Relaxed structures from a DFT study of Al(CH3CH(CH2)CH3)2(CH3CH(CH3)O) adsorbed on Al-terminated Al3Ti(110)

They can include metastable forms and reference structures, such as a clean host or a free molecule. Learned potentials proposed many of the starting structures, and made any amorphous part.

A slab (Al89C11H25OTi24), relaxed in rev-vdW-DF2 with the first 64 atoms held:
150
Lattice="13.8447 0 0 -3.1364 13.4847 0 0 0 27.5" pbc="T T F"
Al 2.4 0.843 6
Al 9.322 0.843 6
Al 0.277 2.528 6
Al 7.2 2.528 6
Al 5.077 4.214 6
Al 11.999 4.214 6
Al 2.954 5.9 6
Al 9.877 5.9 6
Al 0.832 7.585 6
Al 7.754 7.585 6
Al -1.291 9.271 6
Al 5.631 9.271 6
Al 3.509 10.956 6
Al 10.431 10.956 6
Al 1.386 12.642 6
Al 8.309 12.642 6
Al 0 0 7.355
Ti 6.922 0 7.355
Al 4.8 1.686 7.355
Ti 11.722 1.686 7.355
Ti 2.677 3.371 7.355
Al 9.599 3.371 7.355
Al 0.554 5.057 7.355
Ti 7.477 5.057 7.355
Ti -1.568 6.742 7.355
Al 5.354 6.742 7.355
Ti 3.232 8.428 7.355
Al 10.154 8.428 7.355
Al 1.109 10.114 7.355
Ti 8.031 10.114 7.355
Ti -1.014 11.799 7.355
Al 5.909 11.799 7.355
Al 2.4 0.843 8.71
Al 9.322 0.843 8.71
Al 0.277 2.528 8.71
Al 7.2 2.528 8.71
Al 5.077 4.214 8.71
Al 11.999 4.214 8.71
Al 2.954 5.9 8.71
Al 9.877 5.9 8.71
Al 0.832 7.585 8.71
Al 7.754 7.585 8.71
Al -1.291 9.271 8.71
Al 5.631 9.271 8.71
Al 3.509 10.956 8.71
Al 10.431 10.956 8.71
Al 1.386 12.642 8.71
Al 8.309 12.642 8.71
Ti 0 0 10.066
Al 6.922 0 10.066
Ti 4.8 1.686 10.066
Al 11.722 1.686 10.066
Al 2.677 3.371 10.066
Ti 9.599 3.371 10.066
Ti 0.554 5.057 10.066
Al 7.477 5.057 10.066
Al -1.568 6.742 10.066
Ti 5.354 6.742 10.066
Al 3.232 8.428 10.066
Ti 10.154 8.428 10.066
Ti 1.109 10.114 10.066
Al 8.031 10.114 10.066
Al -1.014 11.799 10.066
Ti 5.909 11.799 10.066
Al 2.404 0.843 11.387
Al 9.314 0.848 11.414
Al 0.279 2.521 11.421
Al 7.199 2.534 11.415
Al 5.081 4.215 11.414
Al 11.999 4.215 11.416
Al 2.959 5.897 11.414
Al 9.882 5.91 11.415
Al 0.836 7.582 11.373
Al 7.753 7.591 11.411
Al -1.286 9.278 11.428
Al 5.627 9.27 11.412
Al 3.5 10.958 11.415
Al 1.378 12.641 11.403
Al 8.299 12.651 11.359
Al 10.425 10.956 11.488
Ti 8.006 10.133 12.745
Ti 6.905 0 12.784
Ti 11.709 1.698 12.772
Ti 2.68 3.369 12.776
Ti 7.485 5.072 12.784
Ti -1.543 6.75 12.783
Ti 3.24 8.421 12.773
Ti -1.023 11.795 12.811
Al 1.102 10.077 12.91
Al 4.793 1.685 12.975
Al 9.595 3.385 12.968
Al 0.556 5.031 12.955
Al 5.366 6.747 12.969
Al 10.205 8.503 12.979
Al 5.876 11.798 12.958
Al 10.669 13.465 12.99
Al 2.377 0.88 13.999
Al 0.886 7.525 13.984
Al 1.391 12.62 14.02
Al 8.245 12.687 13.966
Al 9.293 0.862 14.058
Al 0.259 2.533 14.069
Al 7.193 2.541 14.064
Al 5.089 4.216 14.063
Al 11.995 4.231 14.066
Al 2.977 5.877 14.059
Al 9.89 5.925 14.06
Al 7.778 7.624 14.057
Al 5.64 9.275 14.061
Al 3.504 10.941 14.066
Al -1.211 9.195 14.198
Al 10.332 10.968 14.335
Al -0.974 11.63 15.51
O -0.85 9.817 15.948
H 7.881 11.012 16.194
H 9.944 9.431 16.274
C 9.99 10.538 16.321
H 3.253 0.901 16.389
H 9.183 13.177 16.521
H -0.838 7.129 16.579
H 1.374 8.492 16.793
C 8.694 11.077 16.947
H 10.824 10.773 17.006
H 1.681 12.527 16.959
H 11.474 7.898 17.067
H -2.089 13.242 17.069
C -1.096 12.757 17.153
C -1.298 7.824 17.298
C -0.631 9.188 17.251
C 3.109 0.357 17.354
C 8.846 12.542 17.361
C 0.862 9.132 17.53
H 1.311 10.135 17.483
H 7.898 12.958 17.735
C 1.325 13.237 17.728
H 5.236 0.526 17.844
H 8.091 9.178 17.841
H -1.118 9.851 17.988
H 1.724 1.88 18.076
C 8.261 10.223 18.144
H -1.152 12.133 18.066
H 9.601 12.639 18.16
H -1.192 7.396 18.306
C 2.673 1.41 18.377
H 3.428 2.204 18.487
H 1.047 8.718 18.533
H 7.329 10.604 18.594
H 1.248 12.683 18.68
H 9.04 10.226 18.924
H 2.52 0.944 19.365

A slab (Al89C11H25OTi24), relaxed in rev-vdW-DF2 with the first 64 atoms held:
150
Lattice="13.8447 0 0 -3.1364 13.4847 0 0 0 27.5" pbc="T T F"
Al 2.4 0.843 6
Al 9.322 0.843 6
Al 0.277 2.528 6
Al 7.2 2.528 6
Al 5.077 4.214 6
Al 11.999 4.214 6
Al 2.954 5.9 6
Al 9.877 5.9 6
Al 0.832 7.585 6
Al 7.754 7.585 6
Al -1.291 9.271 6
Al 5.631 9.271 6
Al 3.509 10.956 6
Al 10.431 10.956 6
Al 1.386 12.642 6
Al 8.309 12.642 6
Al 0 0 7.355
Ti 6.922 0 7.355
Al 4.8 1.686 7.355
Ti 11.722 1.686 7.355
Ti 2.677 3.371 7.355
Al 9.599 3.371 7.355
Al 0.554 5.057 7.355
Ti 7.477 5.057 7.355
Ti -1.568 6.742 7.355
Al 5.354 6.742 7.355
Ti 3.232 8.428 7.355
Al 10.154 8.428 7.355
Al 1.109 10.114 7.355
Ti 8.031 10.114 7.355
Ti -1.014 11.799 7.355
Al 5.909 11.799 7.355
Al 2.4 0.843 8.71
Al 9.322 0.843 8.71
Al 0.277 2.528 8.71
Al 7.2 2.528 8.71
Al 5.077 4.214 8.71
Al 11.999 4.214 8.71
Al 2.954 5.9 8.71
Al 9.877 5.9 8.71
Al 0.832 7.585 8.71
Al 7.754 7.585 8.71
Al -1.291 9.271 8.71
Al 5.631 9.271 8.71
Al 3.509 10.956 8.71
Al 10.431 10.956 8.71
Al 1.386 12.642 8.71
Al 8.309 12.642 8.71
Ti 0 0 10.066
Al 6.922 0 10.066
Ti 4.8 1.686 10.066
Al 11.722 1.686 10.066
Al 2.677 3.371 10.066
Ti 9.599 3.371 10.066
Ti 0.554 5.057 10.066
Al 7.477 5.057 10.066
Al -1.568 6.742 10.066
Ti 5.354 6.742 10.066
Al 3.232 8.428 10.066
Ti 10.154 8.428 10.066
Ti 1.109 10.114 10.066
Al 8.031 10.114 10.066
Al -1.014 11.799 10.066
Ti 5.909 11.799 10.066
Al 2.403 0.842 11.417
Al 9.323 0.843 11.403
Al 0.28 2.526 11.415
Al 7.199 2.536 11.401
Al 5.078 4.213 11.405
Al 12.003 4.214 11.381
Al 2.954 5.899 11.417
Al 0.829 7.586 11.418
Al 7.753 7.586 11.377
Al -1.293 9.267 11.416
Al 5.631 9.271 11.414
Al 3.508 10.958 11.418
Al 10.431 10.951 11.417
Al 1.387 12.641 11.417
Al 8.31 12.64 11.415
Al 9.87 5.896 11.453
Ti 6.933 0.013 12.784
Ti 11.73 1.682 12.776
Ti 2.68 3.372 12.784
Ti 7.468 5.063 12.791
Ti 12.268 6.721 12.789
Ti 3.223 8.435 12.78
Ti 8.028 10.109 12.783
Ti -1.013 11.796 12.783
Al 9.623 3.392 12.945
Al 5.33 6.747 12.926
Al 4.81 1.698 12.976
Al 0.57 5.063 12.96
Al 10.133 8.388 13.005
Al 1.107 10.118 12.969
Al 5.908 11.798 12.966
Al -3.131 13.48 12.965
Al 9.338 0.839 14.039
Al 7.225 2.563 14.041
Al 5.063 4.241 14.033
Al 12.034 4.201 14.002
Al 7.702 7.58 13.988
Al 2.407 0.839 14.066
Al 0.292 2.52 14.062
Al 2.95 5.915 14.071
Al 0.82 7.587 14.066
Al -1.295 9.264 14.06
Al 5.614 9.277 14.059
Al 10.432 10.948 14.064
Al 3.505 10.969 14.067
Al 1.39 12.649 14.066
Al 8.315 12.635 14.066
Al 9.868 5.869 14.248
Al 7.644 4.832 15.962
O 9.384 5.602 16.032
H 5.962 6.781 16.017
H 6.508 1.661 16.08
H 8.863 2.597 16.515
H 11.442 7.343 16.496
H 12.014 4.886 16.715
C 6.316 6.088 16.806
C 7.946 3.068 16.923
C 6.859 1.99 17.09
H 5.414 5.499 17.073
H 9.9 7.967 17.147
H 8.257 0.316 17.192
H 5.137 3.332 17.265
H 10.793 3.735 17.344
C 10.129 5.809 17.279
C 10.693 7.22 17.295
H 5.656 8.728 17.389
C 11.206 4.747 17.453
C 7.41 0.732 17.764
C 5.618 2.51 17.816
H 7.703 7.401 17.838
H 3.505 13.431 17.848
H 4.872 1.71 17.942
H 8.24 3.4 17.944
C 6.719 6.929 18.034
H 9.386 5.701 18.086
H 11.186 7.42 18.259
C 5.718 8.067 18.269
H 4.71 7.659 18.45
H 11.654 4.833 18.455
H 7.775 0.967 18.778
H 5.884 2.89 18.817
H 5.998 8.685 19.137
H 7.545 5.238 19.175
C 6.839 6.074 19.298
H 5.86 5.634 19.551
H 7.171 6.674 20.16

A slab (Al89C11H25OTi24), relaxed in rev-vdW-DF2 with the first 64 atoms held:
150
Lattice="13.8447 0 0 -3.1364 13.4847 0 0 0 27.5" pbc="T T F"
Al 2.4 0.843 6
Al 9.322 0.843 6
Al 0.277 2.528 6
Al 7.2 2.528 6
Al 5.077 4.214 6
Al 11.999 4.214 6
Al 2.954 5.9 6
Al 9.877 5.9 6
Al 0.832 7.585 6
Al 7.754 7.585 6
Al -1.291 9.271 6
Al 5.631 9.271 6
Al 3.509 10.956 6
Al 10.431 10.956 6
Al 1.386 12.642 6
Al 8.309 12.642 6
Al 0 0 7.355
Ti 6.922 0 7.355
Al 4.8 1.686 7.355
Ti 11.722 1.686 7.355
Ti 2.677 3.371 7.355
Al 9.599 3.371 7.355
Al 0.554 5.057 7.355
Ti 7.477 5.057 7.355
Ti -1.568 6.742 7.355
Al 5.354 6.742 7.355
Ti 3.232 8.428 7.355
Al 10.154 8.428 7.355
Al 1.109 10.114 7.355
Ti 8.031 10.114 7.355
Ti -1.014 11.799 7.355
Al 5.909 11.799 7.355
Al 2.4 0.843 8.71
Al 9.322 0.843 8.71
Al 0.277 2.528 8.71
Al 7.2 2.528 8.71
Al 5.077 4.214 8.71
Al 11.999 4.214 8.71
Al 2.954 5.9 8.71
Al 9.877 5.9 8.71
Al 0.832 7.585 8.71
Al 7.754 7.585 8.71
Al -1.291 9.271 8.71
Al 5.631 9.271 8.71
Al 3.509 10.956 8.71
Al 10.431 10.956 8.71
Al 1.386 12.642 8.71
Al 8.309 12.642 8.71
Ti 0 0 10.066
Al 6.922 0 10.066
Ti 4.8 1.686 10.066
Al 11.722 1.686 10.066
Al 2.677 3.371 10.066
Ti 9.599 3.371 10.066
Ti 0.554 5.057 10.066
Al 7.477 5.057 10.066
Al -1.568 6.742 10.066
Ti 5.354 6.742 10.066
Al 3.232 8.428 10.066
Ti 10.154 8.428 10.066
Ti 1.109 10.114 10.066
Al 8.031 10.114 10.066
Al -1.014 11.799 10.066
Ti 5.909 11.799 10.066
Al 2.403 0.847 11.415
Al 9.323 0.841 11.409
Al 0.279 2.528 11.419
Al 7.202 2.528 11.387
Al 5.084 4.218 11.45
Al 12 4.215 11.405
Al 2.952 5.901 11.38
Al 9.875 5.899 11.408
Al 0.828 7.587 11.415
Al 7.753 7.577 11.403
Al -1.294 9.272 11.416
Al 5.63 9.268 11.401
Al 3.508 10.958 11.415
Al 10.43 10.956 11.417
Al 1.386 12.646 11.417
Al 8.31 12.639 11.418
Ti 6.927 0.005 12.784
Ti 11.732 1.678 12.775
Ti 2.684 3.394 12.785
Ti 7.487 5.044 12.812
Ti 12.271 6.741 12.781
Ti 3.224 8.432 12.775
Ti 8.02 10.099 12.784
Ti -1.014 11.803 12.783
Al 9.629 3.362 12.929
Al 5.332 6.718 12.947
Al 4.823 1.727 13.001
Al 0.54 5.054 12.956
Al 10.142 8.414 12.979
Al 1.103 10.12 12.966
Al 5.909 11.799 12.967
Al -3.134 13.481 12.968
Al 7.255 2.537 14.007
Al 12.011 4.203 14.047
Al 2.911 5.918 14
Al 9.888 5.872 14.038
Al 5.615 9.273 14.035
Al 9.339 0.833 14.052
Al 2.403 0.852 14.058
Al 0.288 2.527 14.066
Al 0.813 7.596 14.062
Al 7.729 7.552 14.05
Al -1.299 9.275 14.066
Al 10.425 10.95 14.067
Al 3.502 10.963 14.065
Al 8.313 12.631 14.067
Al 1.385 12.652 14.064
Al 5.057 4.237 14.24
H 9.826 3.146 15.894
O 5.493 4.518 16.017
Al 7.274 5.224 15.994
H 8.416 8.384 16.201
H 5.98 7.42 16.416
H 3.616 2.596 16.489
H 2.84 5.012 16.731
H 10.645 5.265 16.918
C 6.882 6.999 16.906
H 6.484 9.77 16.91
H 7.516 2.975 17.044
C 9.638 3.318 16.975
H 5.207 2.105 17.141
C 8.204 3.843 17.136
C 7.901 8.122 17.158
H 9.108 1.221 17.311
C 4.352 2.781 17.289
H 11.708 3.908 17.345
C 4.794 4.236 17.271
H 3.969 6.247 17.369
H 10.843 1.571 17.528
C 10.688 4.312 17.469
C 3.637 5.204 17.468
C 7.225 9.407 17.643
C 9.827 1.97 17.683
H 9.524 6.792 17.767
H 7.957 10.215 17.806
H 6.516 6.656 17.9
H 5.54 4.399 18.068
C 8.999 7.686 18.127
H 8.075 4.193 18.183
H 3.879 2.539 18.252
H 9.744 8.484 18.273
H 10.542 4.535 18.539
H 3.203 5.071 18.471
H 6.693 9.225 18.591
H 9.663 2.077 18.768
H 8.565 7.443 19.112

A slab (Al89C11H25OTi24), relaxed in rev-vdW-DF2 with the first 64 atoms held:
150
Lattice="13.8447 0 0 -3.1364 13.4847 0 0 0 27.5" pbc="T T F"
Al 2.4 0.843 6
Al 9.322 0.843 6
Al 0.277 2.528 6
Al 7.2 2.528 6
Al 5.077 4.214 6
Al 11.999 4.214 6
Al 2.954 5.9 6
Al 9.877 5.9 6
Al 0.832 7.585 6
Al 7.754 7.585 6
Al -1.291 9.271 6
Al 5.631 9.271 6
Al 3.509 10.956 6
Al 10.431 10.956 6
Al 1.386 12.642 6
Al 8.309 12.642 6
Al 0 0 7.355
Ti 6.922 0 7.355
Al 4.8 1.686 7.355
Ti 11.722 1.686 7.355
Ti 2.677 3.371 7.355
Al 9.599 3.371 7.355
Al 0.554 5.057 7.355
Ti 7.477 5.057 7.355
Ti -1.568 6.742 7.355
Al 5.354 6.742 7.355
Ti 3.232 8.428 7.355
Al 10.154 8.428 7.355
Al 1.109 10.114 7.355
Ti 8.031 10.114 7.355
Ti -1.014 11.799 7.355
Al 5.909 11.799 7.355
Al 2.4 0.843 8.71
Al 9.322 0.843 8.71
Al 0.277 2.528 8.71
Al 7.2 2.528 8.71
Al 5.077 4.214 8.71
Al 11.999 4.214 8.71
Al 2.954 5.9 8.71
Al 9.877 5.9 8.71
Al 0.832 7.585 8.71
Al 7.754 7.585 8.71
Al -1.291 9.271 8.71
Al 5.631 9.271 8.71
Al 3.509 10.956 8.71
Al 10.431 10.956 8.71
Al 1.386 12.642 8.71
Al 8.309 12.642 8.71
Ti 0 0 10.066
Al 6.922 0 10.066
Ti 4.8 1.686 10.066
Al 11.722 1.686 10.066
Al 2.677 3.371 10.066
Ti 9.599 3.371 10.066
Ti 0.554 5.057 10.066
Al 7.477 5.057 10.066
Al -1.568 6.742 10.066
Ti 5.354 6.742 10.066
Al 3.232 8.428 10.066
Ti 10.154 8.428 10.066
Ti 1.109 10.114 10.066
Al 8.031 10.114 10.066
Al -1.014 11.799 10.066
Ti 5.909 11.799 10.066
Al 2.398 0.839 11.416
Al 9.32 0.844 11.409
Al 0.277 2.524 11.417
Al 7.198 2.531 11.417
Al 5.078 4.214 11.417
Al 12 4.213 11.415
Al 2.957 5.899 11.416
Al 9.877 5.902 11.41
Al 0.835 7.583 11.415
Al 7.753 7.592 11.399
Al -1.287 9.271 11.383
Al 5.632 9.27 11.403
Al 3.508 10.956 11.419
Al 1.384 12.643 11.418
Al 8.307 12.643 11.374
Al 10.425 10.954 11.453
Ti 6.914 0.009 12.78
Ti 11.716 1.681 12.782
Ti 2.677 3.368 12.784
Ti 7.486 5.07 12.783
Ti -1.561 6.74 12.778
Ti 3.235 8.428 12.782
Ti 8.023 10.126 12.801
Ti -1.019 11.779 12.787
Al 5.883 11.808 12.924
Al 4.798 1.69 12.969
Al 9.599 3.375 12.965
Al 0.559 5.052 12.966
Al 5.365 6.757 12.973
Al 10.179 8.454 12.952
Al 1.126 10.12 12.96
Al 10.688 13.446 13
Al 7.78 7.625 14.038
Al -1.25 9.257 14.005
Al 5.616 9.3 14.029
Al 8.256 12.638 13.985
Al 2.396 0.836 14.059
Al 9.304 0.854 14.053
Al 0.276 2.52 14.064
Al 7.195 2.543 14.067
Al 5.081 4.223 14.066
Al 12.004 4.208 14.065
Al 2.961 5.896 14.066
Al 9.889 5.902 14.051
Al 0.848 7.577 14.062
Al 3.505 10.972 14.073
Al 1.375 12.644 14.066
Al 10.442 10.933 14.244
Al 8.182 10.039 15.988
O 9.97 10.689 16.025
H 6.263 11.743 16.005
H 7.01 6.901 16.059
H -1.989 12.598 16.509
H 9.307 7.814 16.654
H 7.712 12.429 16.724
H -1.231 10.165 16.756
C 7.053 11.529 16.752
C 8.377 8.303 17.009
H 5.583 8.661 17.041
C 7.259 7.254 17.092
H 10.263 13.095 17.151
C 10.665 10.963 17.284
C -2.73 12.415 17.305
H 8.591 5.554 17.395
H 11.463 8.944 17.385
C -2.035 9.983 17.487
H 4.738 12.809 17.531
H 5.17 7.061 17.7
C 5.96 7.827 17.658
H 6.903 5.237 17.87
C 7.696 6.002 17.855
H 8.612 8.626 18.046
H 9.912 10.806 18.075
C 6.379 11.498 18.137
H 5.721 10.611 18.183
H 9.24 0.17 18.295
H -2.262 12.655 18.271
C 5.494 12.736 18.329
H -1.608 10.109 18.493
H 6.119 8.212 18.679
H 7.947 6.258 18.898
H 7.979 10.462 19.218
C 7.392 11.391 19.278
H 8.095 12.242 19.251
H 4.969 12.715 19.298
H 6.893 11.405 20.26
